Relaxed structures: Cmcm InI(010) on Pmn21 AgCd2GaS4(100)

2 cells of InI(010) on 1 of AgCd2GaS4(100), with [10-1] along [001]; the film is strained by +2.5% and −2.7% in the plane and +0.4% along its normal. The learned potential PET-MAD placed the film on the substrate, for up to three pairs of terminations. DFT then relaxed up to 6 Å on each side of the interface, with the rest of the substrate held and the rest of the film rigid, and the same atoms of each slab alone.

The interface (6 Ag, 12 Cd, 6 Ga, 16 I, 16 In and 24 S atoms), relaxed in r2SCAN+rVV10:
80
Lattice="6.6091 0 0 0 6.9023 0 0 0 61.44" pbc="T T F"
S 2.26 1.436 6.824
S 5.91 5.937 6.92
Ag 3.529 6.31 7.533
Ga 0.283 0.88 7.551
Cd 3.299 2.227 8.977
S 5.863 2.232 9.004
Cd 0.031 4.655 8.954
S 2.572 4.667 9.207
S 2.583 0.946 11.073
S 5.599 5.622 11.076
Ga 3.32 5.684 11.1
Ag 0.047 1.029 11.165
S 2.567 4.667 12.992
Cd 3.335 2.244 13.107
Cd 0.03 4.659 13.152
S 5.872 2.236 13.267
Ga 0.011 1.214 15.163
S 2.287 1.226 15.163
Ag 3.312 5.79 15.163
S 5.847 5.974 15.163
S 5.872 2.236 17.059
Cd 3.335 2.244 17.219
Cd 0.03 4.659 17.174
S 2.567 4.667 17.334
S 2.542 0.928 19.23
Ag 0.008 1.112 19.23
Ga 3.316 5.688 19.23
S 5.591 5.676 19.23
S 2.567 4.667 21.127
Cd 3.335 2.244 21.242
Cd 0.03 4.659 21.287
S 5.872 2.236 21.402
Ga 0.011 1.214 23.298
S 2.287 1.226 23.298
Ag 3.312 5.79 23.298
S 5.847 5.974 23.298
S 5.858 2.211 25.205
Cd 0.023 4.63 25.276
Cd 3.315 2.156 25.414
S 2.559 4.593 25.383
Ga 3.306 5.596 27.269
S 5.586 5.649 27.327
Ag 0.015 1.107 27.369
S 2.559 0.847 27.453
S 2.544 4.442 29.061
Cd 6.591 4.292 29.16
Cd 3.516 2.072 29.508
S 5.989 1.953 29.698
In 2.857 6.244 31.246
I 6.118 5.563 31.711
I 2.811 3.292 32.41
In 6.196 2.07 32.466
I 2.825 0.085 34.82
I 6.124 4.045 35.38
In 6.133 0.516 35.518
In 2.821 3.85 35.687
In 1.175 2.143 38.247
In 4.479 5.594 38.247
I 4.479 2.143 38.837
I 1.175 5.594 38.837
I 1.175 2.143 41.465
I 4.479 5.594 41.465
In 4.479 2.143 42.056
In 1.175 5.594 42.056
In 2.827 0.417 44.583
In 6.131 3.869 44.583
I 6.131 0.417 45.173
I 2.827 3.869 45.173
I 2.827 0.417 47.802
I 6.131 3.869 47.802
In 6.131 0.417 48.392
In 2.827 3.869 48.392
In 1.163 2.139 50.898
In 4.467 5.59 50.898
I 4.473 2.148 51.498
I 1.169 5.599 51.498
I 1.17 2.156 54.115
I 4.474 5.607 54.115
In 4.475 2.152 54.716
In 1.17 5.604 54.716

The strained slab of Cmcm InI(010) alone (16 I and 16 In atoms), relaxed in r2SCAN+rVV10:
32
Lattice="6.6091 0 0 0 6.9023 0 0 0 35.84" pbc="T T F"
In 2.748 0.465 6.57
In 6.056 3.85 6.577
I 6.052 0.374 7.039
I 2.752 3.944 7.037
I 2.756 0.477 9.762
I 6.059 3.853 9.767
In 6.06 0.425 10.275
In 2.752 3.916 10.273
In 1.113 2.169 12.848
In 4.418 5.62 12.848
I 4.418 2.169 13.439
I 1.113 5.62 13.439
I 1.113 2.169 16.067
I 4.418 5.62 16.067
In 4.418 2.169 16.657
In 1.113 5.62 16.657
In 2.766 0.443 19.185
In 6.07 3.895 19.185
I 6.07 0.443 19.775
I 2.766 3.895 19.775
I 2.766 0.443 22.404
I 6.07 3.895 22.404
In 6.07 0.443 22.994
In 2.766 3.895 22.994
In 1.101 2.165 25.5
In 4.406 5.616 25.5
I 4.412 2.174 26.099
I 1.108 5.625 26.099
I 1.109 2.182 28.717
I 4.413 5.633 28.717
In 4.414 2.178 29.318
In 1.109 5.629 29.318

The interface (6 Ag, 12 Cd, 6 Ga, 16 I, 16 In and 24 S atoms), relaxed in r2SCAN+rVV10:
80
Lattice="6.6091 0 0 0 6.9023 0 0 0 61.44" pbc="T T F"
S 2.684 4.896 6.564
S 5.941 2.275 7.122
Cd 0.461 4.504 7.418
Cd 3.536 2.828 7.492
Ag 3.234 5.634 8.908
Ga 0.045 1.249 9.004
S 2.342 1.209 9.001
S 5.837 6.006 9.015
S 5.892 2.262 10.919
Cd 0.034 4.694 11.022
Cd 3.35 2.215 11.08
S 2.581 4.654 11.178
S 2.542 0.928 13.08
Ag 0.008 1.112 13.08
Ga 3.316 5.688 13.08
S 5.591 5.676 13.08
S 2.567 4.667 14.976
Cd 3.335 2.244 15.091
Cd 0.03 4.659 15.136
S 5.872 2.236 15.251
Ga 0.011 1.214 17.148
S 2.287 1.226 17.148
Ag 3.312 5.79 17.148
S 5.847 5.974 17.148
S 5.872 2.236 19.044
Cd 3.335 2.244 19.204
Cd 0.03 4.659 19.159
S 2.567 4.667 19.319
S 2.542 0.928 21.215
Ag 0.008 1.112 21.215
Ga 3.316 5.688 21.215
S 5.591 5.676 21.215
S 2.567 4.667 23.111
Cd 3.335 2.244 23.227
Cd 0.03 4.659 23.271
S 5.872 2.236 23.387
Ag 3.331 5.873 25.215
Ga 0.012 1.229 25.289
S 2.29 1.289 25.299
S 5.863 5.973 25.286
S 5.903 2.198 27.219
Cd 3.366 2.338 27.345
Cd 6.565 4.664 27.347
S 2.507 4.722 27.376
Ga 3.537 6.087 28.814
Ag 0.222 0.605 29.09
S 2.638 1.087 29.393
S 5.508 5.436 29.482
In 3.979 3.252 32.096
In 0.573 0.08 32.232
I 0.669 3.606 32.489
I 3.894 6.692 32.737
I 3.949 3.295 35.343
I 0.617 0.049 35.422
In 0.636 3.472 35.791
In 3.926 6.805 35.923
In 5.584 1.67 38.476
In 2.28 5.121 38.476
I 2.28 1.67 39.066
I 5.584 5.121 39.066
I 5.584 1.67 41.695
I 2.28 5.121 41.695
In 2.28 1.67 42.285
In 5.584 5.121 42.285
In 3.932 3.396 44.812
In 0.627 6.847 44.812
I 0.627 3.396 45.403
I 3.932 6.847 45.403
I 3.932 3.396 48.031
I 0.627 6.847 48.031
In 0.627 3.396 48.621
In 3.932 6.847 48.621
In 5.572 1.666 51.127
In 2.268 5.117 51.127
I 2.274 1.675 51.727
I 5.578 5.126 51.727
I 5.579 1.683 54.344
I 2.275 5.134 54.344
In 2.275 1.679 54.946
In 5.58 5.13 54.946
